Relaxed point defects in KAlNi2O6 (Cmcm)

Each is one defect in a periodic cell, named by the atoms that it adds and removes. Nearby atoms may have rearranged, and its site needn't be the most stable one. Unless it was free, the lattice is the bulk crystal's, which may come from another functional.

Co in place of one Ni atom (Al8CoK8Ni15O48, charge -1), loosely relaxed in r2SCAN:
80
Lattice="8.3284 -4.8252 0 8.3284 4.8252 0 0 0 12.8262" pbc="T T T"
Al 4.156 -2.402 0
Ni 6.935 -2.417 0
Ni 9.723 -2.42 0
Al 0.016 -0.004 0
Co 2.773 -0.002 0.001
Ni 5.553 -0.003 0
Al 8.328 -0.005 0
Ni 11.103 -0.003 0
Ni 13.885 -0.003 0
Al 4.156 2.394 0.001
Ni 6.936 2.41 0.001
Ni 9.722 2.413 -0.001
O 8.322 -3.211 0.969
O 11.087 -3.211 0.981
O 4.183 -0.802 0.973
O 6.936 -0.824 0.974
O 9.732 -0.807 0.974
O 12.497 -0.795 0.964
O 5.566 1.603 0.978
O 8.319 1.614 0.967
O 11.097 1.594 0.977
O 13.891 1.593 0.969
O 6.926 4.013 0.97
O 9.717 3.995 0.982
K 4.137 0.734 3.146
K 8.342 -1.665 3.159
K 12.493 0.755 3.162
K 8.335 3.16 3.156
O 6.927 -0.816 5.445
O 9.73 -0.815 5.444
O 12.493 -0.788 5.448
O 2.762 1.597 5.443
O 5.565 1.596 5.442
O 8.328 1.623 5.449
O 11.092 1.599 5.446
O 13.893 1.599 5.447
O 6.927 4.011 5.444
O 9.729 4.01 5.445
O 8.327 -3.201 5.45
O 4.164 -0.789 5.45
Al 4.164 -2.413 6.417
Ni 6.937 -2.413 6.415
Ni 9.719 -2.414 6.413
Ni 2.773 -0.001 6.413
Ni 5.555 -0.001 6.413
Al 8.328 -0.001 6.413
Ni 11.102 -0.001 6.413
Ni 13.884 -0.001 6.413
Al 4.164 2.411 6.409
Ni 6.937 2.411 6.411
Ni 9.719 2.412 6.413
Al 8.328 4.824 6.413
O 6.927 -4.012 7.382
O 9.729 -4.012 7.381
O 2.762 -1.599 7.382
O 5.565 -1.598 7.383
O 8.329 -1.625 7.378
O 11.092 -1.6 7.38
O 13.893 -1.6 7.379
O 4.164 0.788 7.376
O 6.927 0.814 7.381
O 9.729 0.813 7.381
O 12.493 0.786 7.378
O 8.328 3.199 7.377
K 8.337 -3.166 9.67
K 12.493 -0.759 9.665
K 4.138 -0.74 9.68
K 8.343 1.659 9.667
O 9.716 -4.003 11.845
O 5.565 -1.609 11.849
O 11.087 3.205 11.846
O 8.318 -1.622 11.858
O 11.098 -1.6 11.85
O 13.891 -1.601 11.857
O 4.182 0.794 11.853
O 6.936 0.816 11.852
O 9.731 0.799 11.854
O 12.497 0.788 11.862
O 15.255 0.806 11.856
O 8.322 3.203 11.857

Co in place of one Ni atom (Al16CoK16Ni31O96, charge +1, atomic moments summing to 1.9 μB), relaxed in r2SCAN:
160
Lattice="8.3284 -9.6505 0 8.3284 9.6505 0 0 0 12.8262" pbc="T T T"
Ni 9.714 -7.229 0
Ni 5.557 -4.827 -0.001
Al 8.325 -4.82 0
Ni 11.101 -4.827 0.005
Al 4.175 -2.427 0
Ni 6.938 -2.415 0.003
Ni 9.719 -2.413 0
Al 12.49 -2.412 0
Co 2.766 0.006 0.002
Ni 5.562 0.002 0.001
Al 8.333 -0.001 0
Ni 11.099 -0.001 0
Ni 13.884 -0.002 0
Al 16.638 -0.005 0.001
Al 4.176 2.421 0
Ni 9.72 2.411 -0.001
Al 12.489 2.41 0
Ni 5.556 4.823 0.001
Al 8.327 4.82 -0.001
Ni 6.935 7.236 0.003
Ni 9.712 7.233 -0.001
O 8.331 -8.031 0.959
O 6.926 -5.644 0.965
O 9.725 -5.643 0.969
O 5.569 -3.232 0.972
O 8.328 -3.199 0.965
O 11.089 -3.231 0.966
O 1.409 -0.812 0.969
O 4.154 -0.788 0.955
O 6.924 -0.812 0.967
O 9.731 -0.817 0.969
O 12.493 -0.786 0.962
O 15.252 -0.819 0.975
O 2.761 1.596 0.958
O 5.566 1.598 0.965
O 8.327 1.625 0.961
O 11.089 1.597 0.967
O 13.898 1.597 0.962
O 4.165 4.037 0.969
O 6.925 4.008 0.967
O 9.732 4.011 0.965
O 12.491 4.038 0.959
O 5.567 6.422 0.966
O 8.331 6.448 0.963
O 11.089 6.427 0.962
K 8.315 -6.482 3.222
K 4.165 -4.087 3.218
K 12.495 -4.066 3.219
K 8.336 -1.663 3.217
K 4.198 0.762 3.226
K 12.489 0.752 3.215
K 8.336 3.16 3.215
K 8.315 7.977 3.228
O 6.928 -5.639 5.446
O 9.734 -5.64 5.446
O 5.57 -3.227 5.444
O 11.092 -3.227 5.447
O 1.406 -0.814 5.445
O 4.167 -0.786 5.45
O 6.928 -0.813 5.445
O 9.734 -0.814 5.446
O 15.256 -0.814 5.447
O 2.766 1.599 5.445
O 5.57 1.599 5.447
O 11.092 1.599 5.446
O 13.898 1.598 5.445
O 6.928 4.011 5.446
O 9.734 4.011 5.446
O 5.57 6.424 5.447
O 11.092 6.424 5.445
O 8.332 -8.025 5.451
O 8.331 -3.199 5.452
O 12.495 -0.787 5.452
O 8.33 1.626 5.452
O 4.167 4.037 5.452
O 12.495 4.038 5.452
O 8.331 6.451 5.453
Ni 6.94 -7.238 6.412
Ni 9.723 -7.238 6.413
Ni 5.558 -4.825 6.413
Al 8.331 -4.825 6.413
Ni 11.104 -4.826 6.413
Al 4.167 -2.413 6.41
Ni 6.94 -2.412 6.412
Ni 9.722 -2.413 6.413
Al 12.495 -2.413 6.414
Al 0.003 0 6.413
Ni 2.776 0 6.413
Ni 5.558 0 6.413
Al 8.331 0 6.413
Ni 11.104 0 6.413
Ni 13.885 0 6.413
Al 4.167 2.412 6.416
Ni 6.94 2.412 6.414
Ni 9.722 2.412 6.413
Al 12.495 2.412 6.413
Ni 5.558 4.825 6.413
Al 8.331 4.825 6.413
Ni 11.104 4.825 6.413
Ni 6.94 7.238 6.414
Ni 9.722 7.238 6.414
O 8.332 -6.451 7.374
O 5.57 -6.424 7.379
O 11.092 -6.425 7.382
O 4.167 -4.038 7.374
O 6.928 -4.011 7.38
O 9.734 -4.012 7.38
O 12.495 -4.039 7.375
O 2.766 -1.599 7.381
O 5.569 -1.599 7.379
O 8.331 -1.626 7.374
O 11.092 -1.599 7.38
O 13.898 -1.599 7.381
O 1.406 0.813 7.381
O 4.167 0.786 7.377
O 6.928 0.813 7.381
O 9.734 0.814 7.38
O 12.495 0.786 7.375
O 15.256 0.814 7.379
O 5.57 3.227 7.382
O 8.331 3.199 7.375
O 11.092 3.227 7.379
O 6.928 5.639 7.38
O 9.734 5.64 7.381
O 8.332 8.025 7.375
K 8.314 -7.98 9.599
K 8.336 -3.161 9.611
K 4.198 -0.767 9.599
K 12.489 -0.752 9.611
K 8.339 1.663 9.609
K 4.168 4.086 9.606
K 12.495 4.066 9.608
K 8.317 6.481 9.605
O 5.568 -6.426 11.861
O 8.331 -6.448 11.862
O 11.092 -6.429 11.863
O 4.166 -4.041 11.858
O 6.925 -4.009 11.858
O 9.733 -4.014 11.861
O 12.491 -4.041 11.869
O 2.766 -1.59 11.872
O 5.566 -1.596 11.864
O 8.327 -1.627 11.866
O 11.089 -1.599 11.859
O 13.896 -1.6 11.861
O 1.404 0.814 11.866
O 4.155 0.782 11.862
O 6.925 0.812 11.859
O 9.732 0.815 11.857
O 12.493 0.784 11.865
O 15.253 0.814 11.852
O 5.569 3.228 11.853
O 8.328 3.198 11.861
O 11.089 3.228 11.858
O 6.925 5.64 11.861
O 9.727 5.644 11.858
O 8.327 8.027 11.865
Ni 6.937 -7.24 12.822
Ni 6.94 2.414 12.823
Ni 11.102 4.825 12.822

Co in place of one Ni atom (Al16CoK16Ni31O96, atomic moments summing to 1 μB), relaxed in r2SCAN:
160
Lattice="8.3284 -9.6505 0 8.3284 9.6505 0 0 0 12.8262" pbc="T T T"
Ni 6.938 -7.237 -0.001
Ni 9.72 -7.234 0
Ni 5.559 -4.827 0
Al 8.33 -4.824 0.001
Ni 11.104 -4.824 0.002
Al 4.169 -2.417 0
Ni 6.941 -2.413 0.001
Ni 9.722 -2.412 0.001
Al 12.495 -2.412 0.001
Co 2.774 0.001 0
Ni 5.562 -0.001 -0.001
Al 8.333 0 0
Ni 11.104 0 0
Ni 13.883 0 0
Al 16.654 0 0
Al 4.168 2.416 0
Ni 9.722 2.412 0
Al 12.495 2.412 0
Ni 5.559 4.827 0
Al 8.33 4.824 -0.001
Ni 6.938 7.237 0.001
O 8.33 -8.026 0.963
O 6.929 -5.64 0.97
O 9.732 -5.637 0.97
O 5.57 -3.23 0.969
O 8.332 -3.201 0.965
O 11.093 -3.226 0.97
O 1.399 -0.817 0.964
O 4.171 -0.791 0.96
O 6.932 -0.814 0.97
O 9.733 -0.815 0.97
O 12.494 -0.788 0.965
O 15.254 -0.815 0.969
O 2.766 1.603 0.965
O 5.569 1.599 0.966
O 8.331 1.625 0.964
O 11.093 1.598 0.969
O 13.896 1.598 0.969
O 4.168 4.04 0.965
O 6.929 4.01 0.969
O 9.733 4.01 0.968
O 12.495 4.036 0.964
O 5.568 6.424 0.97
O 8.329 6.447 0.965
O 11.093 6.422 0.967
K 8.33 -6.489 3.205
K 4.167 -4.077 3.205
K 12.495 -4.075 3.206
K 8.332 -1.665 3.206
K 12.495 0.75 3.205
K 4.179 0.754 3.206
K 8.332 3.161 3.205
K 8.329 7.985 3.204
O 8.331 -8.026 5.45
O 6.93 -5.64 5.445
O 9.733 -5.64 5.445
O 5.569 -3.227 5.444
O 8.331 -3.201 5.45
O 11.094 -3.227 5.445
O 1.405 -0.815 5.445
O 4.167 -0.788 5.449
O 6.93 -0.814 5.445
O 9.733 -0.815 5.445
O 12.495 -0.788 5.45
O 15.258 -0.814 5.445
O 2.766 1.598 5.445
O 5.569 1.598 5.445
O 8.331 1.625 5.45
O 11.094 1.598 5.445
O 13.898 1.598 5.445
O 4.167 4.037 5.45
O 6.929 4.011 5.445
O 9.733 4.011 5.445
O 12.495 4.037 5.449
O 5.569 6.423 5.445
O 8.331 6.45 5.45
O 11.094 6.424 5.445
Ni 6.94 -7.238 6.413
Ni 9.723 -7.238 6.413
Ni 5.558 -4.825 6.413
Al 8.332 -4.826 6.413
Ni 11.104 -4.825 6.413
Al 4.167 -2.413 6.413
Ni 6.94 -2.413 6.413
Ni 9.723 -2.413 6.413
Al 12.496 -2.413 6.414
Al 0.003 0 6.413
Ni 2.776 0 6.413
Ni 5.558 0 6.413
Al 8.332 0 6.413
Ni 11.104 0 6.413
Ni 13.887 0 6.413
Al 4.167 2.412 6.414
Ni 6.94 2.413 6.414
Ni 9.722 2.412 6.413
Al 12.496 2.412 6.413
Ni 5.558 4.825 6.413
Al 8.332 4.825 6.413
Ni 11.104 4.825 6.413
Ni 6.94 7.238 6.413
Ni 9.723 7.238 6.413
O 8.331 -6.45 7.377
O 5.569 -6.423 7.381
O 11.094 -6.424 7.382
O 4.167 -4.037 7.377
O 6.929 -4.011 7.381
O 9.733 -4.011 7.382
O 12.496 -4.037 7.377
O 2.766 -1.598 7.382
O 5.569 -1.599 7.381
O 8.331 -1.625 7.377
O 11.094 -1.598 7.382
O 13.897 -1.598 7.382
O 1.405 0.814 7.382
O 4.167 0.788 7.378
O 6.929 0.814 7.382
O 9.733 0.814 7.382
O 12.496 0.788 7.377
O 15.258 0.814 7.381
O 5.569 3.227 7.382
O 8.331 3.201 7.377
O 11.094 3.227 7.381
O 6.929 5.64 7.382
O 9.733 5.64 7.382
O 8.331 8.026 7.377
K 8.329 -7.985 9.623
K 8.332 -3.162 9.621
K 4.179 -0.755 9.62
K 12.496 -0.75 9.621
K 8.333 1.664 9.621
K 4.168 4.076 9.621
K 12.496 4.074 9.621
K 8.33 6.489 9.621
O 5.568 -6.424 11.857
O 8.329 -6.447 11.862
O 11.093 -6.422 11.859
O 4.168 -4.041 11.862
O 6.929 -4.011 11.858
O 9.733 -4.011 11.858
O 12.495 -4.037 11.863
O 2.766 -1.603 11.861
O 5.57 -1.6 11.859
O 8.331 -1.625 11.863
O 11.093 -1.598 11.858
O 13.896 -1.599 11.858
O 1.399 0.817 11.861
O 4.17 0.79 11.865
O 6.932 0.814 11.856
O 9.733 0.814 11.857
O 12.494 0.788 11.861
O 15.253 0.814 11.858
O 5.57 3.229 11.858
O 8.332 3.2 11.861
O 11.093 3.226 11.857
O 6.929 5.64 11.857
O 9.731 5.636 11.855
O 8.33 8.025 11.864
Ni 6.941 2.413 12.825
Ni 11.104 4.824 12.825
Ni 9.72 7.232 12.825
